Relaxed point defects in CdSrB8O14 (Pm)

Each is one defect in a periodic cell, named by the atoms that it adds and removes. Nearby atoms may have rearranged, and its site needn't be the most stable one. Unless it was free, the lattice is the bulk crystal's, which may come from another functional.

Cd in place of one O atom (B40Cd6O69Sr5, charge +2), loosely relaxed in r2SCAN:
120
Lattice="-4.4297 0 -8.4421 8.7869 0 -4.1639 0 -10.6825 0" pbc="T T T"
O 2.741 -8.303 -11.38
O 2.742 -2.379 -11.381
O 3.082 0 -11.201
O 4.982 -9.264 -11.053
O 4.982 -1.418 -11.053
Sr 2.811 -5.341 -10.981
B 1.355 -8.064 -10.814
B 1.356 -2.617 -10.814
B 3.569 -9.437 -10.717
B 3.569 -1.245 -10.717
Cd 5.538 -5.341 -9.759
O -1.057 -9.272 -9.287
O 3.331 -9.326 -9.283
O 1.566 -7.763 -9.315
O 1.567 -2.918 -9.315
O -1.058 -1.41 -9.287
O 3.331 -1.356 -9.283
O 5.939 -7.955 -9.215
O 5.94 -2.727 -9.214
O 1.179 -5.34 -9.057
O -3.205 -5.341 -8.988
O 3.725 -6.959 -8.901
O -0.642 -6.874 -8.894
O -0.642 -3.807 -8.894
O 3.725 -3.723 -8.9
B 2.896 -8.129 -8.692
B -1.444 -8.045 -8.699
B -1.444 -2.636 -8.699
B 2.897 -2.553 -8.692
B -3.659 -6.652 -8.611
B 0.77 -6.684 -8.636
B -3.659 -4.03 -8.61
B 0.77 -3.996 -8.637
Cd -2.944 0 -8.581
B 5.062 -7.036 -8.482
B 5.063 -3.648 -8.482
Cd 1.4 0 -8.503
Cd 5.86 0 -8.42
O -1.627 -8.332 -7.172
O 2.791 -8.343 -7.179
O -3.433 -6.866 -7.155
O 1.053 -6.818 -7.209
O 1.054 -3.863 -7.21
O -3.433 -3.818 -7.155
O -1.627 -2.35 -7.172
O 2.792 -2.338 -7.178
O 7.199 -8.324 -7.121
O 5.328 -6.896 -7.132
O 5.329 -3.786 -7.131
O 7.2 -2.357 -7.12
O -1.234 0.001 -6.959
O 3.161 0.001 -6.943
O 0.637 -9.21 -6.843
Sr -0.768 -5.343 -6.773
O 0.637 -1.47 -6.843
O 5.053 -9.265 -6.716
O 5.054 -1.417 -6.716
B -2.999 -8.136 -6.626
B 1.431 -8.045 -6.586
Sr 3.149 -5.34 -6.624
Sr 7.523 -5.341 -6.57
B 1.431 -2.636 -6.585
B -2.999 -2.547 -6.626
B -0.75 -9.426 -6.49
B 3.619 -9.431 -6.451
B 5.834 -8.084 -6.491
B 5.834 -2.598 -6.491
B -0.751 -1.256 -6.49
B 3.619 -1.25 -6.451
O 1.577 -7.73 -5.09
O 1.576 -2.95 -5.09
O -0.943 -9.307 -5.049
O 3.339 -9.282 -5.04
O 7.781 -9.269 -5.004
O 6.012 -7.726 -5.045
O 6.011 -2.956 -5.045
O -0.942 -1.375 -5.049
O 3.339 -1.399 -5.04
O 7.78 -1.412 -5.004
O 1.108 -5.341 -4.861
O 5.585 -5.341 -4.772
O -0.701 -6.89 -4.719
O 3.738 -6.871 -4.713
O -0.7 -3.791 -4.719
O 3.737 -3.81 -4.713
O 8.159 -6.851 -4.629
O 8.159 -3.831 -4.63
B -1.397 -8.111 -4.458
B 2.946 -8.045 -4.472
B -1.397 -2.57 -4.458
B 2.946 -2.636 -4.472
B 7.379 -8.045 -4.427
B 0.716 -6.665 -4.39
B 5.115 -6.667 -4.368
B 0.716 -4.016 -4.39
B 5.115 -4.015 -4.368
B 7.379 -2.637 -4.427
Cd 1.399 0 -4.271
Cd 5.8 0 -4.312
O 2.784 -8.286 -2.963
O 0.945 -6.804 -2.968
O 0.945 -3.877 -2.967
O 2.783 -2.396 -2.963
O 5.313 -6.842 -2.939
O 5.313 -3.838 -2.939
O -1.198 0.001 -2.727
O 3.127 0.001 -2.731
O 0.662 -9.218 -2.559
O 5.02 -9.246 -2.593
O 0.662 -1.463 -2.559
O 5.02 -1.434 -2.592
B 1.416 -8.013 -2.369
Sr 3.079 -5.341 -2.383
B 1.416 -2.668 -2.368
B 3.611 -9.416 -2.274
B 3.611 -1.266 -2.273
B -0.738 -9.415 -2.249
B -0.738 -1.266 -2.249
O 1.62 -7.703 -0.862
O 1.62 -2.979 -0.862

Cd in place of one O atom (B40Cd6O69Sr5, charge +4), loosely relaxed in r2SCAN:
120
Lattice="-4.4297 0 -8.4421 8.7869 0 -4.1639 0 -10.6825 0" pbc="T T T"
O 2.766 -8.366 -11.385
O 2.728 -2.412 -11.4
O 3.141 -0.05 -11.179
O 5.013 -1.538 -11.058
O 5.027 -9.292 -10.977
Cd 5.18 -6.149 -11.011
B 1.367 -8.056 -10.765
Sr 2.62 -5.112 -10.845
B 1.343 -2.592 -10.793
B 3.554 -9.489 -10.668
B 3.616 -1.324 -10.711
O 3.325 -9.318 -9.266
O 1.586 -7.73 -9.295
O 1.6 -2.97 -9.313
O 5.979 -2.998 -9.286
O 3.403 -1.447 -9.283
O -1.18 -9.214 -9.198
O 5.973 -7.84 -9.21
O -1.054 -1.416 -9.244
O 3.771 -6.904 -9.003
O -0.683 -6.844 -8.971
O 5.61 -5.417 -9.011
O 1.139 -5.349 -9.006
O 3.74 -3.864 -8.917
O -0.653 -3.822 -8.904
B 2.931 -8.076 -8.7
B -1.547 -7.933 -8.727
B -3.682 -3.957 -8.669
B -1.435 -2.659 -8.686
B 2.978 -2.66 -8.687
B 0.712 -6.681 -8.615
B 0.742 -4.009 -8.602
B 5.122 -4.022 -8.585
Cd -2.953 -0.093 -8.606
B 5.101 -6.716 -8.496
Cd 1.475 -0.089 -8.537
Cd 5.788 -0.101 -8.376
O 2.807 -8.286 -7.191
O -1.963 -7.8 -7.243
O 0.941 -6.847 -7.188
O -3.422 -3.947 -7.229
O 1.021 -3.864 -7.182
O 5.347 -3.896 -7.172
O -1.613 -2.425 -7.175
O 2.798 -2.374 -7.179
O 7.207 -8.302 -7.15
O 5.329 -6.842 -7.121
O 7.162 -2.383 -7.148
O 3.175 0 -6.964
O -1.174 -0.022 -6.945
O 0.674 -9.234 -6.794
O 0.638 -1.487 -6.805
O 5.023 -1.485 -6.77
O 5.06 -9.24 -6.749
Sr 7.385 -5.258 -6.664
B 1.447 -8.012 -6.569
Sr 3.102 -5.343 -6.616
Sr -0.831 -5.232 -6.586
B -2.981 -2.694 -6.595
B 5.793 -2.671 -6.564
B 1.44 -2.65 -6.575
B 3.639 -9.423 -6.475
B 5.827 -8.056 -6.536
B -0.768 -1.343 -6.487
B 3.619 -1.273 -6.477
B -2.834 -8.435 -6.374
B -0.511 -9.687 -6.305
O -1.058 -9.289 -5.107
O 3.371 -9.289 -5.058
O 1.62 -7.706 -5.089
O 6.08 -7.716 -5.061
O 5.987 -2.972 -5.078
O 1.595 -2.931 -5.067
O -1.05 -1.424 -5.072
O 7.907 -9.235 -5.044
O 3.378 -1.395 -5.045
O 7.735 -1.402 -5.028
O 1.166 -5.328 -4.849
O -0.647 -6.884 -4.728
O 3.794 -6.885 -4.716
O 5.61 -5.327 -4.724
O -0.638 -3.809 -4.658
O 3.725 -3.817 -4.738
O 8.157 -3.817 -4.691
B -1.378 -8.051 -4.451
B 3 -8.048 -4.484
O 8.221 -6.812 -4.462
B -1.431 -2.642 -4.471
B 2.965 -2.633 -4.472
B 7.343 -2.636 -4.468
B 7.384 -8.106 -4.416
B 5.162 -6.665 -4.359
B 0.748 -6.634 -4.407
B 0.767 -4.007 -4.358
B 5.099 -3.995 -4.392
Cd 5.782 -0.032 -4.258
Cd 1.555 -0.09 -4.249
O 2.805 -8.293 -2.98
O 0.94 -6.803 -2.97
O 2.803 -2.36 -2.954
O 5.362 -6.854 -2.936
O 1.007 -3.888 -2.944
O 5.217 -3.762 -2.948
O -1.233 0.001 -2.752
O 0.654 -9.24 -2.731
O 3.136 -10.662 -2.644
O 0.637 -1.473 -2.572
O 5.019 -9.243 -2.477
B 1.43 -8.078 -2.5
Sr 3.17 -5.308 -2.471
O 5.046 -1.383 -2.507
B 1.429 -2.655 -2.374
B -0.727 -9.424 -2.315
B -0.775 -1.273 -2.279
B 3.607 -9.396 -2.188
B 3.624 -1.252 -2.221
O 1.533 -7.705 -1.011
O 1.615 -2.955 -0.864
B 0.698 -6.593 -0.815
O 1.25 -5.357 -0.639

Cd in place of one O atom (B40Cd6O69Sr5, charge -2), loosely relaxed in r2SCAN:
120
Lattice="-4.4297 0 -8.4421 8.7869 0 -4.1639 0 -10.6825 0" pbc="T T T"
O 2.752 -8.276 -11.394
O 2.772 -2.378 -11.386
O 3.16 -0.001 -11.188
B 1.375 -7.971 -10.834
Sr 3.106 -5.333 -10.815
B 1.395 -2.649 -10.796
O 4.989 -1.48 -10.758
B 3.443 -9.437 -10.571
B 3.58 -1.252 -10.624
O 4.814 -9.102 -10.372
O -0.764 -8.999 -9.396
O 1.514 -7.637 -9.318
O 6.073 -7.539 -9.275
O 6.022 -3.044 -9.257
O 1.556 -2.936 -9.288
O -0.857 -1.471 -9.276
O 2.908 -9.379 -9.232
O 3.222 -1.346 -9.232
O 1.197 -5.297 -9.13
O 3.736 -6.981 -8.966
O 5.458 -5.324 -9.027
O 3.722 -3.753 -8.942
B -1.409 -7.881 -8.83
O -0.679 -6.678 -8.776
O -0.655 -3.847 -8.801
B 2.833 -8.069 -8.676
B -1.399 -2.617 -8.671
B 2.918 -2.6 -8.673
Cd 5.834 -10.646 -8.616
B -3.688 -6.645 -8.646
B 0.768 -6.556 -8.596
B 5.096 -6.642 -8.574
B -3.67 -3.989 -8.617
B 0.77 -4.04 -8.59
B 5.09 -4.015 -8.579
Cd 1.222 -10.681 -8.317
Cd -2.13 -9.549 -7.584
O 2.797 -8.254 -7.175
O 7.154 -8.212 -7.161
O -3.571 -6.807 -7.209
O 1.083 -6.663 -7.19
O 1.112 -4.023 -7.176
O -3.467 -3.837 -7.199
O 2.843 -2.415 -7.155
O 7.153 -2.446 -7.153
O -1.655 -2.332 -7.185
O 5.304 -6.761 -7.15
O 5.308 -3.881 -7.146
O 3.173 -10.673 -6.906
O 5.038 -9.18 -6.905
O 0.661 -1.754 -6.893
O 0.577 -8.952 -6.812
O 5.055 -1.454 -6.84
O -0.701 -0.079 -6.704
B 5.782 -7.985 -6.597
B 1.447 -7.897 -6.576
Sr -1.364 -5.378 -6.641
Sr 3.178 -5.342 -6.591
B 1.498 -2.802 -6.575
B 5.776 -2.668 -6.576
B -3.011 -2.643 -6.563
B 3.652 -9.38 -6.498
B -3.138 -7.953 -6.488
B 3.656 -1.268 -6.471
B -0.646 -1.449 -6.419
B -0.005 -9.829 -5.807
O 7.596 -9.299 -5.082
O -1.101 -9.216 -5.052
O 3.538 -9.166 -5.087
O 1.673 -7.656 -5.108
O 5.963 -7.683 -5.085
O 1.644 -2.981 -5.072
O 5.965 -2.955 -5.064
O 7.632 -1.389 -5.089
O -0.974 -1.579 -5.04
O 3.496 -1.462 -5.049
O 1.286 -5.321 -4.835
O 5.633 -5.311 -4.817
O 8.155 -6.915 -4.746
O -0.567 -6.826 -4.747
O -0.618 -3.931 -4.669
O 8.156 -3.761 -4.7
O 3.761 -6.776 -4.645
O 3.756 -3.854 -4.628
B 7.319 -8.052 -4.477
B -1.395 -7.968 -4.524
B 3.013 -7.999 -4.494
B -1.422 -2.76 -4.479
B 3.004 -2.642 -4.452
B 7.322 -2.627 -4.458
B 0.82 -6.61 -4.416
B 5.16 -6.605 -4.377
B 0.806 -4.058 -4.38
B 5.159 -4.028 -4.354
Cd 1.481 -10.679 -4.345
Cd 5.765 -10.667 -4.307
O 2.763 -8.303 -3.026
O 1 -6.737 -2.997
O 5.391 -6.739 -2.954
O 1.018 -3.904 -2.951
O 2.788 -2.345 -2.957
O 5.393 -3.875 -2.931
O -1.24 -10.678 -2.832
O 5.052 -9.143 -2.754
O 3.203 -10.656 -2.688
O 5.062 -1.468 -2.652
O 0.555 -9.094 -2.57
O 0.571 -1.547 -2.596
B 1.388 -7.974 -2.414
Sr -1.26 -5.35 -2.433
Sr 3.128 -5.304 -2.375
B 1.423 -2.673 -2.373
B -0.839 -1.297 -2.371
B -0.823 -9.368 -2.334
B 3.677 -9.347 -2.34
B 3.682 -1.254 -2.244
O 1.684 -7.579 -0.976
O 1.655 -2.944 -0.876
O 1.158 -5.309 -0.597
Cd 0.852 -0.299 -0.587

Cd in place of one O atom (B40Cd6O69Sr5, charge +3, atomic moments summing to 0.7 μB), loosely relaxed in r2SCAN:
120
Lattice="-4.4297 0 -8.4421 8.7869 0 -4.1639 0 -10.6825 0" pbc="T T T"
O 2.742 -8.301 -11.382
O 2.741 -2.381 -11.381
O 3.088 0.001 -11.192
O 4.983 -9.255 -11.052
O 4.983 -1.427 -11.051
Sr 2.781 -5.341 -11.035
B 1.353 -8.064 -10.823
B 1.353 -2.618 -10.823
B 3.569 -9.433 -10.719
B 3.569 -1.248 -10.718
Cd 5.489 -5.34 -9.733
O -1.054 -9.269 -9.285
O 3.336 -9.314 -9.285
O 1.571 -7.753 -9.32
O 1.571 -2.929 -9.32
O -1.054 -1.412 -9.285
O 3.336 -1.367 -9.284
O 5.945 -7.921 -9.215
O 5.945 -2.761 -9.215
O 1.187 -5.341 -9.061
O -3.208 -5.341 -8.995
O -0.641 -6.869 -8.9
O 3.75 -6.943 -8.913
O -0.642 -3.813 -8.9
O 3.75 -3.738 -8.912
B 2.867 -8.136 -8.699
B -1.44 -8.04 -8.703
B -1.44 -2.641 -8.703
B 2.867 -2.545 -8.698
B 0.766 -6.677 -8.638
B -3.653 -6.649 -8.611
B -3.653 -4.033 -8.61
B 0.766 -4.004 -8.638
Cd -2.935 0 -8.59
Cd 1.367 0.001 -8.5
B 5.013 -7.203 -8.435
B 5.013 -3.479 -8.435
Cd 5.898 0 -8.413
O -1.629 -8.323 -7.17
O 2.784 -8.334 -7.192
O 1.041 -6.816 -7.211
O 1.041 -3.865 -7.21
O -1.629 -2.358 -7.17
O 2.784 -2.347 -7.192
O 7.209 -8.32 -7.113
O 5.324 -6.899 -7.146
O -3.429 -6.845 -7.142
O -3.43 -3.837 -7.142
O 5.323 -3.782 -7.146
O 7.208 -2.361 -7.113
O 3.165 0.001 -6.96
O -1.24 0.001 -6.948
O 0.63 -9.209 -6.837
Sr -0.793 -5.341 -6.786
O 0.63 -1.473 -6.836
O 5.055 -9.253 -6.735
O 5.055 -1.428 -6.734
B -2.999 -8.131 -6.648
B 1.42 -8.04 -6.584
Sr 3.111 -5.341 -6.603
B -2.999 -2.55 -6.648
B 1.42 -2.642 -6.584
B -0.756 -9.423 -6.486
B 3.617 -9.433 -6.462
B 5.854 -8.09 -6.477
B 5.853 -2.592 -6.476
B -0.756 -1.258 -6.486
B 3.617 -1.249 -6.461
O 3.34 -9.282 -5.053
O 1.573 -7.73 -5.091
O 1.573 -2.952 -5.091
O 3.34 -1.4 -5.053
O -0.953 -9.3 -5.043
O 7.787 -9.271 -4.998
O 6.016 -7.726 -5.049
O 6.015 -2.956 -5.048
O -0.953 -1.381 -5.043
O 7.787 -1.411 -4.998
O 1.112 -5.341 -4.86
O 5.585 -5.341 -4.781
O -0.705 -6.878 -4.714
O 3.736 -6.875 -4.727
O -0.705 -3.804 -4.714
O 3.736 -3.807 -4.727
O 8.165 -6.854 -4.62
O 8.165 -3.828 -4.62
B 2.947 -8.048 -4.476
B 2.946 -2.634 -4.475
B -1.374 -8.104 -4.441
B 7.385 -8.048 -4.423
B 0.722 -6.662 -4.39
B 5.107 -6.667 -4.376
B 0.721 -4.02 -4.39
B 5.107 -4.014 -4.376
B -1.374 -2.577 -4.441
B 7.385 -2.633 -4.423
Cd 1.419 0 -4.267
Cd 5.803 0 -4.293
O 2.787 -8.287 -2.967
O 0.947 -6.806 -2.968
O 0.947 -3.876 -2.967
O 2.787 -2.394 -2.966
O 5.305 -6.847 -2.949
O 5.304 -3.835 -2.949
O -1.191 0 -2.719
O 3.132 0 -2.728
O 0.67 -9.219 -2.554
O 5.024 -9.248 -2.587
O 0.67 -1.462 -2.553
O 5.024 -1.434 -2.586
B 1.422 -8.014 -2.369
Sr -1.201 -5.341 -2.375
Sr 3.082 -5.341 -2.392
B 1.422 -2.668 -2.369
B 3.613 -9.415 -2.273
B 3.613 -1.266 -2.273
B -0.724 -9.42 -2.238
B -0.724 -1.262 -2.238
O 1.622 -7.701 -0.857
O 1.621 -2.981 -0.857

Cd in place of one O atom (B40Cd6O69Sr5, charge -1, atomic moments summing to 0.6 μB), relaxed in r2SCAN:
120
Lattice="-4.4297 0 -8.4421 8.7869 0 -4.1639 0 -10.6825 0" pbc="T T T"
O 2.745 -8.281 -11.392
O 2.773 -2.379 -11.379
O 3.152 -0.014 -11.2
O 5.007 -1.464 -10.87
B 1.365 -7.972 -10.843
Sr 3.096 -5.332 -10.819
B 1.395 -2.644 -10.785
B 3.41 -9.451 -10.571
B 3.593 -1.266 -10.643
O 4.787 -9.139 -10.381
O -0.785 -9.003 -9.434
O 1.505 -7.637 -9.326
O 6.047 -7.57 -9.266
O 6.004 -3.011 -9.256
O 1.575 -2.92 -9.28
O -0.924 -1.421 -9.265
O 2.881 -9.391 -9.237
O 3.308 -1.372 -9.238
O 1.187 -5.291 -9.141
B -1.399 -7.851 -8.963
O 3.733 -6.987 -8.966
O 5.477 -5.328 -9.02
O 3.724 -3.782 -8.928
O -0.687 -6.683 -8.786
O -0.643 -3.816 -8.828
B 2.82 -8.075 -8.679
B -1.405 -2.608 -8.67
B 2.947 -2.612 -8.672
Cd 5.817 -10.667 -8.562
B -3.687 -6.641 -8.646
B 5.094 -6.642 -8.566
B 0.776 -6.549 -8.607
B -3.67 -3.992 -8.608
B 0.778 -4.03 -8.596
B 5.098 -4.019 -8.576
Cd 1.257 -0.032 -8.299
Cd -2.008 -9.467 -7.526
O 2.778 -8.269 -7.185
O 7.163 -8.227 -7.16
O -3.541 -6.833 -7.21
O 1.077 -6.658 -7.203
O 1.115 -4.029 -7.181
O -3.463 -3.846 -7.189
O -1.641 -2.351 -7.179
O 2.858 -2.419 -7.153
O 5.31 -6.766 -7.146
O 5.327 -3.874 -7.144
O 7.17 -2.43 -7.142
O 5.035 -9.179 -6.906
O 0.674 -1.769 -6.889
O 3.178 0.001 -6.915
O 0.541 -8.939 -6.817
O 5.067 -1.448 -6.814
O -0.678 -0.103 -6.719
B 5.785 -7.988 -6.594
B 1.432 -7.893 -6.586
Sr -1.347 -5.344 -6.639
Sr 3.181 -5.338 -6.589
B 1.51 -2.814 -6.573
B 5.791 -2.665 -6.565
B -3.002 -2.645 -6.575
B 3.646 -9.383 -6.505
B 3.659 -1.273 -6.466
B -3.217 -7.974 -6.447
B -0.63 -1.467 -6.414
B 0.01 -9.846 -5.797
O 7.625 -9.305 -5.066
O -1.131 -9.239 -5.071
O 3.525 -9.17 -5.098
O 5.973 -7.688 -5.086
O 1.668 -7.649 -5.123
O 1.646 -2.985 -5.068
O 5.978 -2.948 -5.056
O 7.663 -1.383 -5.066
O -0.966 -1.573 -5.036
O 3.487 -1.455 -5.042
O -0.582 -6.847 -4.774
O 1.266 -5.319 -4.82
O 5.636 -5.308 -4.811
O 8.163 -6.916 -4.735
O 3.765 -6.778 -4.661
O -0.631 -3.921 -4.666
O 8.157 -3.768 -4.687
O 3.763 -3.847 -4.627
B 7.322 -8.053 -4.47
B -1.406 -7.986 -4.531
B 3.008 -7.993 -4.516
B -1.424 -2.746 -4.473
B 0.802 -6.616 -4.427
B 5.16 -6.604 -4.381
B 0.794 -4.051 -4.37
B 3.003 -2.643 -4.447
B 7.332 -2.63 -4.448
B 5.165 -4.023 -4.348
Cd 1.492 -0.001 -4.349
Cd 5.733 -0.007 -4.316
O 2.754 -8.304 -3.049
O 0.97 -6.76 -3.01
O 5.381 -6.743 -2.958
O 0.998 -3.877 -2.941
O 5.394 -3.866 -2.925
O 2.79 -2.35 -2.946
O -1.246 -10.678 -2.819
O 5.046 -9.147 -2.774
O 3.191 -10.658 -2.711
O 5.057 -1.46 -2.616
O 0.571 -9.132 -2.542
O 0.599 -1.497 -2.548
B 3.674 -9.355 -2.383
B 1.379 -7.986 -2.438
Sr -1.267 -5.346 -2.433
Sr 3.121 -5.273 -2.401
B 1.422 -2.655 -2.356
B -0.824 -1.289 -2.356
B -0.823 -9.372 -2.332
B 3.669 -1.248 -2.24
O 1.685 -7.578 -0.999
O 1.645 -2.934 -0.858
O 1.167 -5.312 -0.586
Cd 0.802 -0.211 -0.476

B in place of one O atom (B41Cd5O69Sr5, charge +1), loosely relaxed in r2SCAN:
120
Lattice="-4.4297 0 -8.4421 8.7869 0 -4.1639 0 -10.6825 0" pbc="T T T"
O 2.783 -8.316 -11.392
O 2.78 -2.394 -11.369
O 3.159 -0.009 -11.159
O 5.031 -1.449 -10.99
O 5.025 -9.175 -10.95
B 1.405 -8.017 -10.857
Sr 3.088 -5.28 -10.817
B 1.397 -2.672 -10.778
B 3.568 -9.429 -10.679
B 3.622 -1.282 -10.685
O 3.309 -9.276 -9.264
O -1.03 -9.221 -9.347
O 1.57 -7.733 -9.348
O -0.632 -6.758 -9.314
O 1.601 -2.993 -9.277
O 5.986 -2.94 -9.261
O -1.033 -1.421 -9.282
O 3.357 -1.418 -9.26
O 5.935 -7.708 -9.238
O 5.563 -5.328 -9.009
B -1.438 -7.891 -8.856
O 3.719 -6.861 -8.896
B 0.667 -6.671 -8.85
O -0.63 -3.851 -8.91
O 3.75 -3.82 -8.877
O 1.262 -5.41 -8.831
B 2.912 -8.032 -8.691
B -1.429 -2.663 -8.708
B 2.966 -2.652 -8.668
B -3.649 -6.647 -8.643
B -3.659 -4.024 -8.617
B 5.145 -4.011 -8.561
Cd -2.838 -10.625 -8.513
B 5.106 -6.608 -8.533
B 0.752 -4.045 -8.545
Cd 1.481 -0.096 -8.451
Cd 5.849 -0.036 -8.441
B -0.812 -8.156 -7.336
O 0.421 -7.411 -7.26
O 2.695 -8.287 -7.198
O -3.371 -6.82 -7.18
O -3.462 -3.859 -7.184
O -1.615 -2.406 -7.192
O 2.793 -2.375 -7.163
O 7.179 -8.25 -7.124
O 5.337 -6.762 -7.125
O 0.968 -3.883 -7.133
O 5.372 -3.868 -7.137
O 7.193 -2.373 -7.135
O 3.223 -10.67 -6.958
O -1.22 -0.029 -6.938
O 5.031 -9.158 -6.83
O 0.627 -1.51 -6.844
O 5.051 -1.466 -6.767
Sr 3.135 -5.319 -6.596
Sr 7.505 -5.33 -6.588
Sr -1.334 -5.216 -6.621
B 1.419 -2.666 -6.567
B -2.996 -2.646 -6.603
B 3.663 -9.401 -6.474
B 1.398 -8.247 -6.464
B 5.807 -7.98 -6.549
B 5.827 -2.659 -6.544
B -0.766 -1.308 -6.492
B 3.646 -1.266 -6.465
B -3.281 -7.941 -6.428
O 0.834 -9.564 -6.32
B -0.705 -9.498 -6.343
O 3.417 -9.217 -5.078
O 6.02 -7.702 -5.067
O 1.646 -7.63 -5.133
O 1.599 -2.936 -5.075
O -0.99 -1.434 -5.066
O 3.379 -1.391 -5.051
O -1.152 -9.347 -4.969
O 7.807 -9.245 -5.025
O 6.011 -2.939 -5.044
O 7.778 -1.407 -5.006
O 1.156 -5.322 -4.866
O -0.659 -6.915 -4.771
O 5.614 -5.307 -4.819
O 3.783 -6.813 -4.665
O -0.663 -3.824 -4.698
O 3.764 -3.796 -4.693
O 8.166 -3.82 -4.669
O 8.167 -6.834 -4.616
B -1.45 -8.069 -4.456
B 3.005 -7.997 -4.487
B 7.388 -8.026 -4.452
B -1.426 -2.638 -4.476
B 2.974 -2.619 -4.471
B 0.728 -6.634 -4.423
B 5.187 -6.61 -4.37
B 0.732 -4.011 -4.395
B 5.166 -4.013 -4.366
B 7.383 -2.644 -4.441
Cd 1.44 -0.004 -4.301
Cd 5.877 -0.026 -4.273
O 2.773 -8.297 -3.014
O 0.947 -6.786 -3.004
O 5.46 -6.766 -2.965
O 0.953 -3.856 -2.969
O 2.801 -2.381 -2.962
O 5.373 -3.881 -2.927
O -1.231 -10.672 -2.714
O 5.04 -9.183 -2.67
O 3.187 -0.004 -2.749
O 0.634 -9.192 -2.63
O 5.063 -1.47 -2.555
O 0.655 -1.448 -2.571
Sr 3.043 -5.228 -2.535
B 1.403 -8 -2.421
B 1.417 -2.646 -2.37
B -0.755 -9.395 -2.28
B 3.642 -9.396 -2.331
B -0.752 -1.26 -2.262
B 3.648 -1.274 -2.266
O 1.602 -7.695 -0.921
O 1.637 -2.971 -0.876
O 1.229 -5.338 -0.586

B in place of one O atom (B41Cd5O69Sr5, charge +3), loosely relaxed in r2SCAN:
120
Lattice="-4.4297 0 -8.4421 8.7869 0 -4.1639 0 -10.6825 0" pbc="T T T"
O 2.735 -8.365 -11.36
O 2.757 -2.394 -11.391
O 3.192 -0.032 -11.188
O 5.002 -1.528 -11.022
O 5.009 -9.161 -10.906
B 1.388 -8.014 -10.77
Sr 3.025 -5.261 -10.807
B 1.376 -2.648 -10.795
B 3.565 -9.45 -10.659
B 3.616 -1.324 -10.691
O 1.569 -7.762 -9.273
O 1.584 -2.954 -9.298
O 5.943 -2.971 -9.274
O -0.99 -1.479 -9.308
O 3.381 -1.431 -9.268
O 3.3 -9.332 -9.245
O 5.998 -7.739 -9.208
B -1.517 -7.862 -9.022
O 3.768 -6.916 -8.981
O -0.682 -6.835 -8.97
O 5.559 -5.347 -8.988
O 1.22 -5.373 -8.948
O -0.653 -3.877 -8.941
O -1.292 -9.201 -8.804
O 3.716 -3.838 -8.839
B 2.962 -8.057 -8.686
B -1.435 -2.696 -8.735
B 2.951 -2.657 -8.668
Cd -3.45 -0.236 -8.734
B 0.757 -6.68 -8.585
B -3.634 -6.623 -8.625
B -3.684 -4.036 -8.621
B 0.736 -4.041 -8.586
B 5.114 -6.62 -8.521
B 5.125 -4.036 -8.55
Cd 1.572 -0.143 -8.501
Cd 5.725 -0.053 -8.439
B -1.229 -9.644 -7.515
O -1.524 -0.232 -7.255
O 2.858 -8.238 -7.174
O -3.123 -6.9 -7.227
O 0.849 -6.944 -7.169
O -3.503 -3.924 -7.189
O 0.946 -3.841 -7.165
O -1.629 -2.527 -7.199
O 2.738 -2.312 -7.171
O 7.157 -2.332 -7.178
O 7.205 -8.213 -7.105
O 5.314 -6.786 -7.109
O 5.37 -3.877 -7.13
O 3.218 -10.638 -6.932
O 5.09 -9.2 -6.756
O 5.017 -1.469 -6.755
O 0.543 -1.436 -6.831
Sr 3.083 -5.286 -6.602
Sr 7.499 -5.32 -6.563
Sr -1.267 -5.218 -6.607
B -3.032 -2.728 -6.608
B 5.794 -2.663 -6.551
B 1.371 -2.622 -6.586
B -0.894 -1.371 -6.58
B 3.691 -9.377 -6.456
O 0.909 -9.34 -6.478
B 1.546 -7.994 -6.528
B 5.818 -7.977 -6.52
B 3.619 -1.245 -6.453
B -3.249 -7.953 -6.393
B -0.437 -9.153 -6.216
O -1.16 -1.346 -5.151
O 1.686 -7.593 -5.097
O 1.576 -2.88 -5.084
O 5.999 -2.929 -5.055
O 7.752 -1.396 -5.055
O 7.83 -9.254 -5.03
O 3.433 -9.191 -5.038
O 6.04 -7.697 -5.033
O 3.353 -1.355 -5.035
O -0.861 -9.156 -4.944
O 1.178 -5.256 -4.85
O 5.639 -5.305 -4.752
O -0.648 -6.783 -4.715
O 3.802 -6.781 -4.66
O 3.749 -3.779 -4.72
O 8.151 -3.805 -4.69
O -0.662 -3.739 -4.729
B 3.018 -7.936 -4.511
O 8.188 -6.852 -4.5
B 7.356 -2.658 -4.459
B -1.486 -2.602 -4.521
B 2.958 -2.61 -4.481
B 7.388 -8.04 -4.402
B -1.399 -7.949 -4.415
B 0.759 -6.553 -4.416
B 0.721 -3.955 -4.399
B 5.142 -4.002 -4.363
Cd 5.897 -0.084 -4.351
Cd 1.403 -0.04 -4.379
B 5.196 -6.607 -4.332
O 2.825 -8.303 -2.977
O 0.989 -6.775 -3.012
O 0.929 -3.828 -2.97
O 2.782 -2.371 -2.971
O 5.386 -6.81 -2.903
O 5.326 -3.844 -2.93
O -1.258 -10.641 -2.771
O 3.115 -10.676 -2.695
B 3.669 -9.457 -2.692
O 0.641 -9.199 -2.654
O 0.633 -1.416 -2.582
O 5.051 -1.431 -2.605
O 5.001 -9.235 -2.515
B 1.374 -8.006 -2.461
Sr 3.081 -5.232 -2.475
B 1.404 -2.643 -2.375
B -0.766 -9.369 -2.313
B -0.806 -1.255 -2.346
B 3.648 -1.308 -2.259
O 1.587 -7.656 -0.993
O 1.607 -2.95 -0.877
O 1.207 -5.335 -0.612
